Relaxed structures: Im-3m W(110) on P63/mmc BaAgSb(11-20)

11 cells of W(110) on 1 of BaAgSb(11-20), with [1-15] along [1-100]; the film is strained by +3.9% and −4.2% in the plane and +0.2% along its normal. The learned potential PET-MAD placed the film on the substrate, for up to three pairs of terminations. DFT then relaxed up to 6 Å on each side of the interface, with the rest of the substrate held and the rest of the film rigid, and the same atoms of each slab alone.

The interface (Ag20Ba20Sb20W66), relaxed in r2SCAN+rVV10:
126
Lattice="8.3902 0 0 0 9.2083 0 0 0 50.4" pbc="T T F"
Sb 6.798 2.305 7.442
Sb 1.597 6.904 7.44
Ba 4.194 4.605 7.62
Ba 4.199 9.206 7.615
Ag 1.056 2.3 7.878
Ag 7.335 6.891 7.875
Sb 2.853 2.299 9.958
Ag 5.689 2.302 9.97
Ba 0 4.602 9.981
Ag 2.705 6.908 9.973
Sb 5.541 6.906 9.958
Ba 8.387 9.206 9.973
Ba 4.195 0 12.405
Ag 1.398 2.302 12.405
Sb 6.992 2.302 12.405
Ba 4.195 4.604 12.405
Sb 1.398 6.906 12.405
Ag 6.992 6.906 12.405
Ba 0 0 14.827
Sb 2.797 2.302 14.827
Ag 5.593 2.302 14.827
Ba 0 4.604 14.827
Ag 2.797 6.906 14.827
Sb 5.593 6.906 14.827
Ba 4.195 0 17.249
Ag 1.398 2.302 17.249
Sb 6.992 2.302 17.249
Ba 4.195 4.604 17.249
Sb 1.398 6.906 17.249
Ag 6.992 6.906 17.249
Ba 0 0 19.671
Sb 2.797 2.302 19.671
Ag 5.593 2.302 19.671
Ba 0 4.604 19.671
Ag 2.797 6.906 19.671
Sb 5.593 6.906 19.671
Ba 4.195 0 22.093
Ag 1.398 2.302 22.093
Sb 6.992 2.302 22.093
Ba 4.195 4.604 22.093
Sb 1.398 6.906 22.093
Ag 6.992 6.906 22.093
Ba 0 0 24.515
Sb 2.797 2.302 24.515
Ag 5.593 2.302 24.515
Ba 0 4.604 24.515
Ag 2.797 6.906 24.515
Sb 5.593 6.906 24.515
Ag 1.447 2.263 26.915
Sb 6.991 2.281 26.887
Sb 1.4 6.94 26.883
Ag 6.942 6.91 26.914
Ba 4.191 4.59 27.099
Ba 4.201 9.2 27.069
Ba 0.03 4.598 28.988
Ba 8.361 9.195 29.071
Ag 6.056 2.376 29.524
Ag 2.362 6.91 29.51
Sb 3.045 2.282 29.561
Sb 5.331 6.849 29.559
W 4.181 9.149 31.693
W 2.64 4.13 31.828
W 5.721 4.966 31.812
W 1.828 1.593 31.923
W 4.876 2.484 31.913
W 3.487 6.604 31.915
W 6.54 7.504 31.925
W 7.194 0.798 31.981
W 7.942 3.309 31.971
W 0.416 5.794 31.979
W 1.165 8.303 31.978
W 5.685 0.371 34.071
W 0.348 1.198 34.141
W 3.401 2.03 34.086
W 6.457 2.892 34.105
W 1.143 3.698 34.11
W 4.183 4.547 34.077
W 7.219 5.398 34.107
W 1.904 6.207 34.107
W 4.958 7.064 34.084
W 8.012 7.9 34.144
W 2.677 8.726 34.071
W 7.226 0.786 36.346
W 1.896 1.613 36.344
W 4.937 2.454 36.344
W 7.987 3.296 36.347
W 2.658 4.128 36.339
W 5.703 4.968 36.339
W 0.374 5.801 36.348
W 3.425 6.643 36.344
W 6.466 7.484 36.344
W 1.135 8.311 36.346
W 4.181 9.152 36.338
W 5.706 0.363 38.583
W 0.367 1.2 38.583
W 3.418 2.037 38.583
W 6.469 2.874 38.583
W 1.13 3.711 38.583
W 4.181 4.548 38.583
W 7.232 5.386 38.583
W 1.892 6.223 38.583
W 4.943 7.06 38.583
W 7.994 7.897 38.583
W 2.655 8.734 38.583
W 7.235 0.781 40.816
W 1.896 1.618 40.816
W 4.947 2.455 40.816
W 7.998 3.292 40.816
W 2.659 4.129 40.816
W 5.71 4.966 40.816
W 0.37 5.803 40.816
W 3.421 6.64 40.816
W 6.472 7.478 40.816
W 1.133 8.315 40.816
W 4.184 9.152 40.816
W 5.715 0.36 42.964
W 0.376 1.198 42.964
W 3.427 2.035 42.964
W 6.478 2.872 42.964
W 1.139 3.709 42.964
W 4.19 4.546 42.964
W 7.241 5.383 42.964
W 1.901 6.22 42.964
W 4.952 7.057 42.964
W 8.003 7.895 42.964
W 2.664 8.732 42.964

The strained slab of Im-3m W(110) alone (W66), relaxed in r2SCAN+rVV10:
66
Lattice="8.3902 0 0 0 9.2083 0 0 0 25.6" pbc="T T F"
W 7.228 0.777 7.272
W 1.889 1.614 7.272
W 4.939 2.452 7.272
W 7.991 3.289 7.272
W 2.652 4.126 7.272
W 5.703 4.963 7.272
W 0.363 5.8 7.272
W 3.414 6.637 7.272
W 6.465 7.474 7.272
W 1.126 8.311 7.272
W 4.177 9.149 7.272
W 5.701 0.358 9.434
W 0.362 1.195 9.434
W 3.413 2.033 9.434
W 6.464 2.87 9.434
W 1.125 3.707 9.434
W 4.176 4.544 9.434
W 7.226 5.381 9.434
W 1.887 6.218 9.434
W 4.938 7.055 9.434
W 7.989 7.892 9.434
W 2.65 8.73 9.434
W 7.226 0.777 11.684
W 1.887 1.614 11.684
W 4.938 2.451 11.684
W 7.989 3.288 11.684
W 2.65 4.126 11.684
W 5.701 4.963 11.684
W 0.361 5.8 11.684
W 3.412 6.637 11.684
W 6.463 7.474 11.684
W 1.124 8.311 11.684
W 4.175 9.148 11.684
W 5.7 0.359 13.92
W 0.361 1.196 13.92
W 3.412 2.033 13.92
W 6.463 2.87 13.92
W 1.123 3.708 13.92
W 4.174 4.545 13.92
W 7.225 5.382 13.92
W 1.886 6.219 13.92
W 4.937 7.056 13.92
W 7.988 7.893 13.92
W 2.649 8.73 13.92
W 7.229 0.777 16.152
W 1.89 1.614 16.152
W 4.941 2.451 16.152
W 7.992 3.288 16.152
W 2.652 4.125 16.152
W 5.703 4.962 16.152
W 0.364 5.8 16.152
W 3.415 6.637 16.152
W 6.466 7.474 16.152
W 1.127 8.311 16.152
W 4.178 9.148 16.152
W 5.709 0.357 18.301
W 0.37 1.194 18.301
W 3.421 2.031 18.301
W 6.472 2.868 18.301
W 1.133 3.705 18.301
W 4.184 4.542 18.301
W 7.234 5.379 18.301
W 1.895 6.217 18.301
W 4.946 7.054 18.301
W 7.997 7.891 18.301
W 2.658 8.728 18.301
